Relaxed crystal structures

CaLa3O4Se3 (Amm2), relaxed in r2SCAN:
{"group": "Amm2", "cell": {"a": 8.11, "b": 4.169, "c": 13.592}, "sites": [["Ca", "2a", 0, 0, 0], ["La", "2b", 0.5, 0, 0.0174], ["La", "4c", 0.2519, 0, 0.3432], ["O", "2a", 0, 0, 0.414], ["O", "2b", 0.5, 0, 0.4361], ["O", "4c", 0.2569, 0, 0.927], ["Se", "2b", 0.5, 0, 0.7017], ["Se", "4c", 0.1721, 0, 0.6599]]}

Ce3O2Se3 (I4/mmm), relaxed in r2SCAN:
{"group": "I4/mmm", "cell": {"a": 4.059, "c": 22.046}, "sites": [["Ce", "2a", 0, 0, 0], ["Ce", "4e", 0, 0, 0.3048], ["O", "4d", 0, 0.5, 0.25], ["Se", "2b", 0, 0, 0.5], ["Se", "4e", 0, 0, 0.1301]]}

LuU2O2Se3 (I4/mmm), relaxed in r2SCAN:
{"group": "I4/mmm", "cell": {"a": 3.931, "c": 21.748}, "sites": [["Lu", "2a", 0, 0, 0], ["U", "4e", 0, 0, 0.3093], ["O", "4d", 0, 0.5, 0.25], ["Se", "2b", 0, 0, 0.5], ["Se", "4e", 0, 0, 0.1278]]}

Ce2O2Se (P-3m1), relaxed in r2SCAN:
{"group": "P-3m1", "cell": {"a": 4.027, "c": 7.107}, "sites": [["Ce", "2d", "1/3", "2/3", 0.2895], ["O", "2d", "1/3", "2/3", 0.6246], ["Se", "1a", 0, 0, 0]]}

La3O3Se (R-3), relaxed in r2SCAN:
{"group": "R-3", "cell": {"a": 7.055, "c": 21.387}, "sites": [["La", "18f", -0.0001, 0.331, 0.4043], ["O", "18f", 0.0001, 0.3335, 0.2915], ["Se", "6c", 0, 0, 0.1667]]}

La3O3Se (C2/m), relaxed in r2SCAN:
{"group": "C2/m", "cell": {"a": 14.262, "b": 4.024, "c": 11.783, "beta": 115.51}, "sites": [["La", "4i", 0.1159, 0, 0.1725], ["La", "4i", 0.6182, 0, 0.869], ["La", "4i", 0.3702, 0, 0.5403], ["O", "4i", 0.0723, 0, 0.9434], ["O", "4i", 0.4369, 0, 0.7721], ["O", "4i", 0.8095, 0, 0.5927], ["Se", "4i", 0.1099, 0, 0.6619]]}

La3O3Se (C2/m), relaxed in r2SCAN:
{"group": "C2/m", "cell": {"a": 13.957, "b": 4.022, "c": 12.055, "beta": 117.73}, "sites": [["La", "4i", 0.1379, 0, 0.193], ["La", "4i", 0.6259, 0, 0.8997], ["La", "4i", 0.3768, 0, 0.5456], ["O", "4i", 0.1786, 0, 0.0185], ["O", "4i", 0.4362, 0, 0.7613], ["O", "4i", 0.811, 0, 0.5861], ["Se", "4i", 0.1311, 0, 0.6853]]}

LuY2O2Se2Br (I4mm), relaxed in r2SCAN:
{"group": "I4mm", "cell": {"a": 3.895, "c": 22.346}, "sites": [["Lu", "2a", 0, 0, 0], ["Y", "2a", 0, 0, 0.6851], ["Y", "2a", 0, 0, 0.2842], ["O", "4b", 0, 0.5, 0.2388], ["Se", "2a", 0, 0, 0.1174], ["Se", "2a", 0, 0, 0.4815], ["Br", "2a", 0, 0, 0.8635]]}
